Relaxed structures: P4/nmm LiOH(001) on P4mm BaTiO3(100)

5 cells of LiOH(001) on 4 of BaTiO3(100), with [2-10] along [010]; the film is strained by +3.0% and +1.5% in the plane and −2.1% along its normal. The learned potential PET-MAD placed the film on the substrate, for up to three pairs of terminations. DFT then relaxed up to 6 Å on each side of the interface, with the rest of the substrate held and the rest of the film rigid, and the same atoms of each slab alone.

The interface (20 Ba, 50 H, 50 Li, 110 O and 20 Ti atoms), relaxed in r2SCAN+rVV10:
250
Lattice="7.9523 0 0 0 8.0758 0 0 0 51.84" pbc="T T F"
Ba 0.01 0.02 6.636
Ba 3.986 0.02 6.636
O 1.981 1.968 6.59
O 5.957 1.968 6.59
Ba 0.01 4.058 6.636
Ba 3.986 4.058 6.636
O 1.981 6.006 6.59
O 5.957 6.006 6.59
O 3.968 1.98 8.501
O 7.944 1.98 8.501
Ti 2.004 2.074 8.483
Ti 5.98 2.074 8.483
O 1.986 3.969 8.493
O 5.962 3.969 8.493
O 3.968 6.018 8.501
O 7.944 6.018 8.501
Ti 2.004 6.112 8.483
Ti 5.98 6.112 8.483
O 1.986 8.007 8.493
O 5.962 8.007 8.493
Ba 0.004 0.014 10.541
Ba 3.98 0.014 10.541
O 1.986 1.972 10.531
O 5.962 1.972 10.531
Ba 0.004 4.052 10.541
Ba 3.98 4.052 10.541
O 1.986 6.01 10.531
O 5.962 6.01 10.531
O 0 1.974 12.501
O 3.976 1.974 12.501
Ti 1.988 2.087 12.501
Ti 5.964 2.087 12.501
O 1.988 3.953 12.501
O 5.964 3.953 12.501
O 0 6.012 12.501
O 3.976 6.012 12.501
Ti 1.988 6.125 12.501
Ti 5.964 6.125 12.501
O 1.988 7.991 12.501
O 5.964 7.991 12.501
Ba 0 0.013 14.489
Ba 3.976 0.013 14.489
O 1.988 1.974 14.489
O 5.964 1.974 14.489
Ba 0 4.051 14.489
Ba 3.976 4.051 14.489
O 1.988 6.012 14.489
O 5.964 6.012 14.489
O 0 1.974 16.477
O 3.976 1.974 16.477
Ti 1.988 2.087 16.477
Ti 5.964 2.087 16.477
O 1.988 3.953 16.477
O 5.964 3.953 16.477
O 0 6.012 16.477
O 3.976 6.012 16.477
Ti 1.988 6.125 16.477
Ti 5.964 6.125 16.477
O 1.988 7.991 16.477
O 5.964 7.991 16.477
Ba 0 0.013 18.465
Ba 3.976 0.013 18.465
O 1.988 1.974 18.465
O 5.964 1.974 18.465
Ba 0 4.051 18.465
Ba 3.976 4.051 18.465
O 1.988 6.012 18.465
O 5.964 6.012 18.465
O 0.038 1.969 20.447
Ti 5.913 2.105 20.41
O 5.977 3.943 20.444
O 4.009 6.007 20.446
Ti 5.909 6.143 20.413
O 2.002 7.978 20.449
O 5.978 7.98 20.439
O 4.023 1.971 20.455
Ti 1.931 2.094 20.471
O 2.002 3.942 20.455
O 0.028 6.009 20.456
Ti 1.938 6.129 20.47
O 6.016 1.955 22.411
O 5.94 6.018 22.418
Ba 3.942 0.019 22.487
O 2.007 1.955 22.453
Ba 3.932 4.042 22.506
Ba 0.012 4.065 22.494
O 1.984 6.011 22.46
Ba 0.043 8.071 22.494
Ti 5.927 2.076 24.24
O 5.972 3.905 24.335
Ti 6.006 6.162 24.256
O 4.112 1.928 24.398
Ti 1.877 2.12 24.445
O 1.968 3.896 24.39
O 7.815 5.969 24.426
O 5.967 7.969 24.36
O 0.048 1.933 24.468
O 3.938 5.979 24.473
Ti 2.097 6.156 24.461
O 1.998 7.932 24.45
H 3.453 1.981 25.916
H 0.57 5.67 25.927
H 7.647 0.782 25.988
H 5.968 3.953 26.047
H 4.235 6.975 26.041
O 2.62 2.072 26.447
O 1.418 5.757 26.427
O 7.519 0.715 26.945
O 5.963 3.896 27.022
O 4.404 7.067 26.99
Li 2.013 3.916 27.066
Li 0.433 7.216 27.54
Li 3.546 0.571 27.593
Li 1.196 1.463 27.602
Li 5.966 7.937 27.601
Li 6.788 2.291 27.74
Li 4.385 3.104 27.687
Li 2.782 6.316 27.681
Li 7.51 4.665 27.758
Li 5.143 5.491 27.78
O 0.573 3.172 28.273
O 3.42 4.609 28.313
O 5.062 1.482 28.422
O 6.881 6.318 28.422
O 1.979 7.937 28.452
H 0.852 3.269 29.189
H 3.161 4.467 29.228
H 5.007 1.416 29.379
H 6.949 6.412 29.376
H 1.939 7.951 29.411
H 7.557 0.656 29.791
H 2.814 2.195 29.795
H 5.928 3.874 29.793
H 1.15 5.569 29.794
H 4.342 7.131 29.792
O 7.544 0.657 30.753
O 2.773 2.272 30.753
O 5.954 3.887 30.753
O 1.182 5.502 30.753
O 4.363 7.118 30.753
Li 3.566 0.656 31.555
Li 1.181 1.464 31.567
Li 6.747 2.271 31.555
Li 4.362 3.079 31.567
Li 1.976 3.887 31.555
Li 7.543 4.695 31.567
Li 5.157 5.502 31.555
Li 2.772 6.31 31.567
Li 0.385 7.117 31.555
Li 5.953 7.925 31.567
O 5.157 1.465 32.368
O 0.386 3.08 32.368
O 3.567 4.695 32.368
O 6.747 6.31 32.368
O 1.976 7.926 32.368
H 5.157 1.465 33.332
H 0.386 3.081 33.332
H 3.567 4.696 33.332
H 6.748 6.311 33.332
H 1.977 7.926 33.332
H 7.545 0.658 33.791
H 2.774 2.273 33.791
H 5.955 3.888 33.791
H 1.183 5.503 33.791
H 4.364 7.119 33.791
O 7.544 0.657 34.755
O 2.773 2.272 34.755
O 5.954 3.887 34.755
O 1.182 5.502 34.755
O 4.363 7.118 34.755
Li 3.566 0.656 35.557
Li 1.181 1.464 35.568
Li 6.747 2.271 35.557
Li 4.362 3.079 35.568
Li 1.976 3.887 35.557
Li 7.543 4.695 35.568
Li 5.157 5.502 35.557
Li 2.772 6.31 35.568
Li 0.385 7.117 35.557
Li 5.953 7.925 35.568
O 5.157 1.465 36.37
O 0.386 3.08 36.37
O 3.567 4.695 36.37
O 6.747 6.31 36.37
O 1.976 7.926 36.37
H 5.157 1.465 37.334
H 0.386 3.081 37.334
H 3.567 4.696 37.334
H 6.748 6.311 37.334
H 1.977 7.926 37.334
H 7.545 0.658 37.792
H 2.774 2.273 37.792
H 5.955 3.888 37.792
H 1.183 5.503 37.792
H 4.364 7.119 37.792
O 7.544 0.657 38.756
O 2.773 2.272 38.756
O 5.954 3.887 38.756
O 1.182 5.502 38.756
O 4.363 7.118 38.756
Li 3.566 0.656 39.559
Li 1.181 1.464 39.57
Li 6.747 2.271 39.559
Li 4.362 3.079 39.57
Li 1.976 3.887 39.559
Li 7.543 4.695 39.57
Li 5.157 5.502 39.559
Li 2.772 6.31 39.57
Li 0.385 7.117 39.559
Li 5.953 7.925 39.57
O 5.157 1.465 40.372
O 0.386 3.08 40.372
O 3.567 4.695 40.372
O 6.747 6.31 40.372
O 1.976 7.926 40.372
H 5.15 1.462 41.332
H 0.379 3.077 41.332
H 3.56 4.692 41.332
H 6.741 6.307 41.332
H 1.969 7.922 41.332
H 7.542 0.651 41.772
H 2.77 2.267 41.772
H 5.951 3.882 41.772
H 1.18 5.497 41.772
H 4.361 7.112 41.772
O 7.552 0.657 42.732
O 2.781 2.272 42.732
O 5.962 3.888 42.732
O 1.19 5.503 42.732
O 4.371 7.118 42.732
Li 3.572 0.657 43.532
Li 1.188 1.465 43.547
Li 6.753 2.272 43.532
Li 4.369 3.08 43.547
Li 1.982 3.887 43.532
Li 7.55 4.695 43.547
Li 5.163 5.502 43.532
Li 2.778 6.31 43.547
Li 0.391 7.117 43.532
Li 5.959 7.925 43.547
O 5.165 1.464 44.348
O 0.393 3.08 44.348
O 3.574 4.695 44.348
O 6.755 6.31 44.348
O 1.984 7.925 44.348
H 5.163 1.46 45.305
H 0.391 3.075 45.305
H 3.572 4.69 45.305
H 6.753 6.305 45.305
H 1.982 7.92 45.305

The strained slab of P4/nmm LiOH(001) alone (50 H, 50 Li and 50 O atoms), relaxed in r2SCAN+rVV10:
150
Lattice="7.9523 0 0 0 8.0758 0 0 0 33.6" pbc="T T F"
H 7.553 0.649 7.058
H 2.782 2.262 7.06
H 5.959 3.877 7.057
H 1.198 5.492 7.057
H 4.37 7.111 7.059
O 7.553 0.652 8.015
O 2.782 2.267 8.018
O 5.962 3.882 8.014
O 1.193 5.497 8.015
O 4.372 7.113 8.017
Li 3.577 0.652 8.819
Li 1.19 1.46 8.833
Li 6.757 2.268 8.815
Li 4.372 3.074 8.832
Li 1.987 3.882 8.818
Li 7.553 4.69 8.827
Li 5.167 5.497 8.815
Li 2.781 6.305 8.834
Li 0.396 7.112 8.814
Li 5.962 7.92 8.832
O 5.171 1.46 9.632
O 0.398 3.075 9.631
O 3.581 4.689 9.632
O 6.762 6.304 9.629
O 1.989 7.92 9.632
H 5.158 1.456 10.592
H 0.381 3.072 10.591
H 3.568 4.685 10.592
H 6.749 6.297 10.589
H 1.971 7.914 10.592
H 7.537 0.659 11.031
H 2.765 2.274 11.031
H 5.947 3.889 11.031
H 1.176 5.504 11.031
H 4.357 7.12 11.031
O 7.549 0.66 11.991
O 2.778 2.276 11.991
O 5.959 3.891 11.991
O 1.187 5.506 11.991
O 4.368 7.121 11.991
Li 3.571 0.66 12.794
Li 1.186 1.468 12.805
Li 6.752 2.275 12.794
Li 4.367 3.083 12.805
Li 1.981 3.89 12.794
Li 7.548 4.698 12.805
Li 5.162 5.505 12.794
Li 2.777 6.313 12.805
Li 0.39 7.12 12.794
Li 5.958 7.928 12.805
O 5.162 1.468 13.607
O 0.391 3.083 13.607
O 3.572 4.699 13.607
O 6.752 6.314 13.607
O 1.981 7.929 13.607
H 5.162 1.469 14.571
H 0.391 3.084 14.571
H 3.572 4.699 14.571
H 6.753 6.314 14.571
H 1.982 7.929 14.571
H 7.55 0.661 15.029
H 2.779 2.276 15.029
H 5.959 3.892 15.029
H 1.188 5.507 15.029
H 4.369 7.122 15.029
O 7.549 0.66 15.993
O 2.778 2.276 15.993
O 5.959 3.891 15.993
O 1.187 5.506 15.993
O 4.368 7.121 15.993
Li 3.571 0.66 16.796
Li 1.186 1.468 16.807
Li 6.752 2.275 16.796
Li 4.367 3.083 16.807
Li 1.981 3.89 16.796
Li 7.548 4.698 16.807
Li 5.162 5.505 16.796
Li 2.777 6.313 16.807
Li 0.39 7.12 16.796
Li 5.958 7.928 16.807
O 5.162 1.468 17.609
O 0.391 3.083 17.609
O 3.572 4.699 17.609
O 6.752 6.314 17.609
O 1.981 7.929 17.609
H 5.162 1.469 18.573
H 0.391 3.084 18.573
H 3.572 4.699 18.573
H 6.753 6.314 18.573
H 1.982 7.929 18.573
H 7.55 0.661 19.031
H 2.779 2.276 19.031
H 5.959 3.892 19.031
H 1.188 5.507 19.031
H 4.369 7.122 19.031
O 7.549 0.66 19.995
O 2.778 2.276 19.995
O 5.959 3.891 19.995
O 1.187 5.506 19.995
O 4.368 7.121 19.995
Li 3.571 0.66 20.798
Li 1.186 1.468 20.809
Li 6.752 2.275 20.798
Li 4.367 3.083 20.809
Li 1.981 3.89 20.798
Li 7.548 4.698 20.809
Li 5.162 5.505 20.798
Li 2.777 6.313 20.809
Li 0.39 7.12 20.798
Li 5.958 7.928 20.809
O 5.162 1.468 21.611
O 0.391 3.083 21.611
O 3.572 4.699 21.611
O 6.752 6.314 21.611
O 1.981 7.929 21.611
H 5.155 1.465 22.571
H 0.384 3.08 22.571
H 3.565 4.695 22.571
H 6.745 6.311 22.571
H 1.974 7.926 22.571
H 7.547 0.655 23.01
H 2.775 2.27 23.01
H 5.956 3.885 23.01
H 1.185 5.5 23.01
H 4.366 7.115 23.01
O 7.557 0.661 23.97
O 2.786 2.276 23.97
O 5.967 3.891 23.97
O 1.195 5.506 23.97
O 4.376 7.121 23.97
Li 3.577 0.66 24.77
Li 1.193 1.468 24.785
Li 6.758 2.275 24.77
Li 4.374 3.083 24.785
Li 1.987 3.89 24.77
Li 7.554 4.698 24.785
Li 5.168 5.506 24.77
Li 2.783 6.314 24.785
Li 0.396 7.121 24.77
Li 5.964 7.929 24.785
O 5.17 1.468 25.586
O 0.398 3.083 25.586
O 3.579 4.698 25.586
O 6.76 6.313 25.586
O 1.989 7.929 25.586
H 5.168 1.463 26.543
H 0.396 3.078 26.543
H 3.577 4.693 26.543
H 6.758 6.309 26.543
H 1.987 7.924 26.543

The interface (20 Ba, 50 H, 50 Li, 110 O and 20 Ti atoms), relaxed in r2SCAN+rVV10:
250
Lattice="7.9523 0 0 0 8.0758 0 0 0 53.76" pbc="T T F"
O 0.096 1.929 7.451
O 4.073 1.929 7.451
O 2.035 3.887 7.473
O 6.011 3.887 7.473
O 0.096 5.967 7.451
O 4.073 5.967 7.451
O 2.035 7.925 7.473
O 6.011 7.925 7.473
Ti 1.912 2.096 7.583
Ti 5.888 2.096 7.583
Ti 1.912 6.134 7.583
Ti 5.888 6.134 7.583
Ba 3.957 0.009 9.384
Ba 7.934 0.009 9.384
Ba 3.957 4.047 9.384
Ba 7.934 4.047 9.384
O 2.011 1.966 9.464
O 5.987 1.966 9.464
O 2.011 6.004 9.464
O 5.987 6.004 9.464
O 0.048 1.962 11.451
O 4.024 1.962 11.451
Ti 1.919 2.101 11.469
Ti 5.895 2.101 11.469
O 2.007 3.935 11.454
O 5.984 3.935 11.454
O 0.048 6 11.451
O 4.024 6 11.451
Ti 1.919 6.139 11.469
Ti 5.895 6.139 11.469
O 2.007 7.973 11.454
O 5.984 7.973 11.454
Ba 0 0.013 13.437
Ba 3.976 0.013 13.437
O 1.988 1.974 13.437
O 5.964 1.974 13.437
Ba 0 4.051 13.437
Ba 3.976 4.051 13.437
O 1.988 6.012 13.437
O 5.964 6.012 13.437
O 0 1.974 15.425
O 3.976 1.974 15.425
Ti 1.988 2.087 15.425
Ti 5.964 2.087 15.425
O 1.988 3.953 15.425
O 5.964 3.953 15.425
O 0 6.012 15.425
O 3.976 6.012 15.425
Ti 1.988 6.125 15.425
Ti 5.964 6.125 15.425
O 1.988 7.991 15.425
O 5.964 7.991 15.425
Ba 0 0.013 17.413
Ba 3.976 0.013 17.413
O 1.988 1.974 17.413
O 5.964 1.974 17.413
Ba 0 4.051 17.413
Ba 3.976 4.051 17.413
O 1.988 6.012 17.413
O 5.964 6.012 17.413
O 0 1.974 19.401
O 3.976 1.974 19.401
Ti 1.988 2.087 19.401
Ti 5.964 2.087 19.401
O 1.988 3.953 19.401
O 5.964 3.953 19.401
O 0 6.012 19.401
O 3.976 6.012 19.401
Ti 1.988 6.125 19.401
Ti 5.964 6.125 19.401
O 1.988 7.991 19.401
O 5.964 7.991 19.401
Ba 0.003 0.013 21.363
Ba 3.969 0.01 21.366
O 1.992 1.976 21.377
O 5.968 1.975 21.378
Ba 0.005 4.045 21.366
Ba 3.966 4.048 21.364
O 1.992 6.01 21.384
O 5.961 6.005 21.377
O 0.014 2 23.387
O 3.986 1.99 23.384
Ti 1.983 2.078 23.421
Ti 5.938 2.086 23.39
O 2.003 3.973 23.417
O 5.957 3.971 23.39
O 0.01 6.017 23.379
O 3.976 6.004 23.409
Ti 1.975 6.107 23.418
Ti 5.952 6.101 23.389
O 1.996 8 23.398
O 5.957 7.999 23.374
Ba 7.917 0.043 25.221
O 2.018 1.962 25.325
O 5.958 1.967 25.304
Ba 3.973 4.04 25.324
Ba 0.004 4.056 25.298
O 5.989 6.002 25.299
Ba 3.987 8.054 25.283
O 1.966 6.021 25.359
H 6.315 2.567 26.831
H 5.374 6.126 26.835
H 2.79 1.607 26.967
H 1.849 5.2 26.995
H 0.892 7.217 27.419
O 6.562 2.971 27.712
O 4.959 6.199 27.743
O 3.301 1.373 27.78
O 1.761 4.695 27.84
O 0.321 7.7 28.031
Li 4.941 2.156 28.548
Li 5.751 4.553 28.545
Li 7.386 1.361 28.585
Li 2.542 3.038 28.61
Li 0.159 3.784 28.584
Li 3.424 5.44 28.632
Li 4.194 7.81 28.56
Li 6.571 6.938 28.659
Li 1.843 0.576 28.851
Li 1.031 6.117 29.075
O 5.775 0.548 29.347
O 0.97 2.227 29.447
O 4.167 3.778 29.385
O 7.289 5.295 29.508
O 2.71 7.018 29.556
H 5.752 0.568 30.308
H 4.218 3.767 30.345
H 0.9 2.3 30.403
H 7.143 5.188 30.452
H 2.89 7.032 30.5
H 3.417 1.36 30.87
H 6.59 2.935 30.869
H 1.878 4.503 30.873
H 5.018 6.173 30.869
H 0.215 7.819 30.871
O 3.419 1.333 31.831
O 6.6 2.948 31.831
O 1.829 4.564 31.831
O 5.009 6.179 31.831
O 0.238 7.794 31.831
Li 1.827 0.525 32.645
Li 7.393 1.333 32.634
Li 5.008 2.141 32.645
Li 2.622 2.948 32.634
Li 0.237 3.756 32.645
Li 5.803 4.563 32.634
Li 3.418 5.371 32.645
Li 1.032 6.178 32.634
Li 6.599 6.986 32.645
Li 4.212 7.793 32.634
O 5.803 0.526 33.447
O 1.032 2.141 33.447
O 4.213 3.756 33.447
O 7.394 5.372 33.447
O 2.622 6.987 33.447
H 5.804 0.526 34.41
H 1.032 2.142 34.41
H 4.213 3.757 34.41
H 7.394 5.372 34.41
H 2.623 6.987 34.41
H 3.42 1.334 34.869
H 6.601 2.949 34.869
H 1.829 4.565 34.869
H 5.01 6.18 34.869
H 0.239 7.795 34.869
O 3.419 1.333 35.833
O 6.6 2.948 35.833
O 1.829 4.564 35.833
O 5.009 6.179 35.833
O 0.238 7.794 35.833
Li 1.827 0.525 36.647
Li 7.393 1.333 36.636
Li 5.008 2.141 36.647
Li 2.622 2.948 36.636
Li 0.237 3.756 36.647
Li 5.803 4.563 36.636
Li 3.418 5.371 36.647
Li 1.032 6.178 36.636
Li 6.599 6.986 36.647
Li 4.212 7.793 36.636
O 5.803 0.526 37.448
O 1.032 2.141 37.448
O 4.213 3.756 37.448
O 7.394 5.372 37.448
O 2.622 6.987 37.448
H 5.804 0.526 38.412
H 1.032 2.142 38.412
H 4.213 3.757 38.412
H 7.394 5.372 38.412
H 2.623 6.987 38.412
H 3.42 1.334 38.871
H 6.601 2.949 38.871
H 1.829 4.565 38.871
H 5.01 6.18 38.871
H 0.239 7.795 38.871
O 3.419 1.333 39.834
O 6.6 2.948 39.834
O 1.829 4.564 39.834
O 5.009 6.179 39.834
O 0.238 7.794 39.834
Li 1.827 0.525 40.648
Li 7.393 1.333 40.637
Li 5.008 2.141 40.648
Li 2.622 2.948 40.637
Li 0.237 3.756 40.648
Li 5.803 4.563 40.637
Li 3.418 5.371 40.648
Li 1.032 6.178 40.637
Li 6.599 6.986 40.648
Li 4.212 7.793 40.637
O 5.803 0.526 41.45
O 1.032 2.141 41.45
O 4.213 3.756 41.45
O 7.394 5.372 41.45
O 2.622 6.987 41.45
H 5.796 0.523 42.41
H 1.025 2.138 42.41
H 4.206 3.753 42.41
H 7.387 5.368 42.41
H 2.615 6.983 42.41
H 3.416 1.328 42.85
H 6.597 2.943 42.85
H 1.826 4.558 42.85
H 5.007 6.173 42.85
H 0.235 7.788 42.85
O 3.427 1.333 43.81
O 6.608 2.949 43.81
O 1.837 4.564 43.81
O 5.017 6.179 43.81
O 0.246 7.794 43.81
Li 1.834 0.526 44.625
Li 7.399 1.333 44.61
Li 5.015 2.141 44.625
Li 2.628 2.948 44.61
Li 0.243 3.756 44.625
Li 5.809 4.563 44.61
Li 3.424 5.371 44.625
Li 1.037 6.178 44.61
Li 6.605 6.987 44.625
Li 4.218 7.794 44.61
O 5.811 0.526 45.426
O 1.039 2.141 45.426
O 4.22 3.756 45.426
O 7.401 5.371 45.426
O 2.63 6.986 45.426
H 5.809 0.521 46.383
H 1.037 2.136 46.383
H 4.218 3.751 46.383
H 7.399 5.366 46.383
H 2.628 6.982 46.383
